Relaxed structures: Cm AlGa3N4(010) [wurtzite (11-20)] on F-43m ZnS(100)

1 cell of AlGa3N4(010) on 4 of ZnS(100), with [001] along [001]; the film is strained by +4.5% and −1.9% in the plane and −0.3% along its normal. The learned potential PET-MAD placed the film on the substrate, for up to three pairs of terminations. DFT then relaxed up to 6 Å on each side of the interface, with the rest of the substrate held and the rest of the film rigid, and the same atoms of each slab alone.

The strained slab of Cm AlGa3N4(010) [wurtzite (11-20)] alone (12 Al, 36 Ga and 48 N atoms), relaxed in r2SCAN+rVV10:
96
Lattice="3.7975 3.7975 0 -7.595 7.595 0 0 0 30.72" pbc="T T F"
N -2.211 3.305 6.719
N 2.219 3.958 6.673
N -1.503 7.724 6.72
N -5.996 7.135 6.774
Ga -1.019 1.916 6.899
Ga -4.84 5.706 6.899
Al -0.126 6.589 6.936
Ga -3.963 10.393 6.913
Ga 1.073 3.837 8.214
Ga -2.063 4.487 8.226
Ga -2.702 7.629 8.218
Al -5.852 8.269 8.243
N 0.353 2.045 8.251
N -0.306 5.298 8.278
N -3.481 5.878 8.253
N -4.135 9.025 8.261
N -2.233 3.347 9.848
N 2.195 3.98 9.836
N -1.557 7.748 9.844
Ga -0.802 1.948 9.86
Ga -4.618 5.754 9.857
Al -0.168 6.375 9.869
N -6.006 7.214 9.857
Ga -3.975 10.179 9.863
N 0.35 2.055 11.42
Ga 1.083 3.858 11.416
Ga -2.08 4.479 11.418
N -0.312 5.305 11.427
N -3.487 5.886 11.42
Ga -2.691 7.649 11.416
Al -5.866 8.271 11.422
N -4.135 9.033 11.422
Ga -0.797 1.955 12.995
N -2.243 3.339 12.994
N 2.211 3.987 12.994
Ga -4.612 5.76 12.994
Al -0.175 6.371 12.994
N -6.007 7.206 12.994
N -1.55 7.758 12.994
Ga -3.977 10.171 12.994
N 0.349 2.062 14.57
Ga 1.084 3.861 14.57
Ga -2.078 4.475 14.57
N -0.311 5.308 14.57
N -3.485 5.885 14.57
Ga -2.696 7.651 14.571
Al -5.871 8.27 14.57
N -4.142 9.035 14.57
Ga -0.797 1.955 16.146
N -2.243 3.339 16.146
N 2.211 3.987 16.146
Ga -4.612 5.76 16.146
Al -0.175 6.371 16.146
N -6.007 7.206 16.146
N -1.55 7.758 16.146
Ga -3.977 10.171 16.146
N 0.349 2.062 17.722
Ga 1.084 3.861 17.722
Ga -2.078 4.475 17.722
N -0.311 5.308 17.722
N -3.485 5.885 17.722
Ga -2.696 7.651 17.723
Al -5.871 8.27 17.722
N -4.142 9.035 17.722
Ga -0.797 1.955 19.299
N -2.243 3.339 19.298
N 2.211 3.987 19.298
Ga -4.612 5.76 19.298
Al -0.175 6.371 19.298
N -6.007 7.206 19.298
N -1.55 7.758 19.298
Ga -3.977 10.171 19.298
Ga -2.078 4.484 20.85
Al -5.868 8.277 20.848
N 0.338 2.054 20.876
Ga 1.077 3.856 20.854
N -0.311 5.316 20.865
N -3.5 5.879 20.884
Ga -2.704 7.649 20.852
N -4.136 9.044 20.874
N -6.006 7.196 22.441
Ga -0.807 1.935 22.497
N -2.24 3.335 22.455
N 2.211 3.981 22.464
Ga -4.628 5.737 22.5
Al -0.154 6.375 22.469
N -1.548 7.74 22.466
Ga -3.963 10.184 22.49
Ga 0.852 3.806 23.812
Ga -2.059 4.704 23.797
Ga -2.923 7.61 23.808
Al -5.822 8.489 23.775
N -0.292 5.243 23.943
N 0.396 2.027 23.992
N -3.479 5.854 24.043
N -4.108 9 23.999

The interface (12 Al, 36 Ga, 48 N, 28 S and 28 Zn atoms), relaxed in r2SCAN+rVV10:
152
Lattice="3.7975 3.7975 0 -7.595 7.595 0 0 0 50.4" pbc="T T F"
S -0.005 1.899 6.675
S -3.802 5.696 6.675
Zn -0.004 0.452 8.284
Zn -0.002 3.349 8.282
Zn -3.801 4.25 8.284
Zn -3.8 7.146 8.282
S -1.902 3.8 9.546
S 1.893 3.801 9.548
S -5.699 7.598 9.546
S -1.905 7.598 9.548
Zn -1.876 5.699 10.9
Zn 1.87 5.699 10.902
Zn -5.673 9.497 10.9
Zn -1.927 9.497 10.902
S -0.003 1.899 12.228
S -3.8 5.696 12.228
S -0.003 5.697 12.257
S -3.8 9.494 12.257
Zn 0 0 13.583
Zn -3.798 3.798 13.583
Zn 0 3.798 13.583
Zn -3.798 7.595 13.583
S -1.899 3.797 14.925
S 1.899 3.797 14.925
S -5.696 7.595 14.925
S -1.899 7.595 14.925
Zn -1.899 1.899 16.268
Zn 1.899 1.899 16.268
Zn -5.696 5.696 16.268
Zn -1.899 5.696 16.268
S 0 1.899 17.611
S -3.798 5.696 17.611
S 0 5.696 17.611
S -3.798 9.494 17.611
Zn 0 0 18.953
Zn -3.798 3.798 18.953
Zn 0 3.798 18.953
Zn -3.798 7.595 18.953
S 1.888 3.771 20.306
S -1.918 3.857 20.267
S -1.892 7.541 20.323
S -5.677 7.626 20.272
Zn -1.958 1.958 21.538
Zn -5.626 5.719 21.537
Zn -1.922 5.653 21.743
Zn -5.712 9.47 21.715
S -0.146 1.825 22.895
S -3.641 9.437 22.903
S 0.038 5.631 22.994
S -3.885 5.625 23.092
Zn 0.269 3.617 24.34
Zn -0.056 7.449 24.429
Zn -3.842 7.513 24.394
Zn -3.726 11.159 24.425
S -5.741 8.584 24.916
S -1.772 3.973 25.162
N -3.157 7.397 26.301
N 0.883 3.83 26.36
N -3.834 10.57 26.445
Ga 1.311 5.7 26.479
Ga -1.882 5.952 26.493
N -0.248 6.851 26.475
Al 2.03 2.38 26.575
Ga -2.6 9.172 26.621
Ga 0.111 0.433 27.93
Ga -0.451 3.65 27.886
Ga -4.38 7.382 27.901
N -1.238 1.891 27.951
Al -3.762 4.159 27.981
N -5.08 5.582 27.96
N -2.024 4.895 28.082
N -5.733 8.84 28.072
N 0.652 3.734 29.524
Ga 1.39 5.532 29.537
N -3.236 7.527 29.501
N -3.859 10.696 29.548
Al 2.008 2.337 29.592
Ga -1.832 6.102 29.573
N -0.066 6.925 29.57
Ga -2.447 9.297 29.577
Ga 0.096 0.443 31.122
N -1.302 1.856 31.119
Ga -0.509 3.622 31.104
Al -3.697 4.212 31.123
N -1.973 4.98 31.146
N -5.073 5.603 31.114
Ga -4.341 7.411 31.112
N -5.731 8.858 31.146
Al 1.999 2.33 32.695
N 0.624 3.717 32.696
Ga 1.36 5.516 32.696
Ga -1.803 6.13 32.696
N -0.036 6.963 32.695
N -3.21 7.54 32.696
Ga -2.421 9.306 32.696
N -3.867 10.69 32.696
Ga 0.096 0.433 34.272
N -1.312 1.844 34.272
Ga -0.522 3.61 34.272
Al -3.697 4.229 34.271
N -1.968 4.994 34.272
N -5.073 5.616 34.272
Ga -4.337 7.415 34.272
N -5.732 8.861 34.271
Al 1.999 2.33 35.847
N 0.624 3.717 35.848
Ga 1.36 5.516 35.848
Ga -1.803 6.13 35.848
N -0.036 6.963 35.847
N -3.21 7.54 35.848
Ga -2.421 9.306 35.848
N -3.867 10.69 35.848
Ga 0.096 0.433 37.424
N -1.312 1.844 37.424
Ga -0.522 3.61 37.424
Al -3.697 4.229 37.423
N -1.968 4.994 37.424
N -5.073 5.616 37.424
Ga -4.337 7.415 37.424
N -5.732 8.861 37.423
Al 1.999 2.33 38.999
N 0.624 3.717 39
Ga 1.36 5.516 39
Ga -1.803 6.13 39
N -0.036 6.963 38.999
N -3.21 7.54 39
Ga -2.421 9.306 39
N -3.867 10.69 39
Al -3.694 4.236 40.55
Ga 0.096 0.442 40.552
N -1.326 1.838 40.586
Ga -0.53 3.607 40.554
N -1.962 5.002 40.575
N -5.083 5.607 40.578
Ga -4.344 7.41 40.556
N -5.732 8.87 40.567
N -0.035 6.953 42.143
Al 2.02 2.333 42.17
N 0.625 3.699 42.168
Ga 1.343 5.493 42.202
Ga -1.789 6.143 42.192
N -3.21 7.535 42.166
Ga -2.431 9.286 42.199
N -3.864 10.686 42.157
Ga 0.115 0.662 43.499
Ga -0.749 3.569 43.51
Al -3.648 4.447 43.477
Ga -4.569 7.36 43.514
N -5.713 8.797 43.645
N -1.305 1.812 43.745
N -1.934 4.959 43.701
N -5.025 5.58 43.694
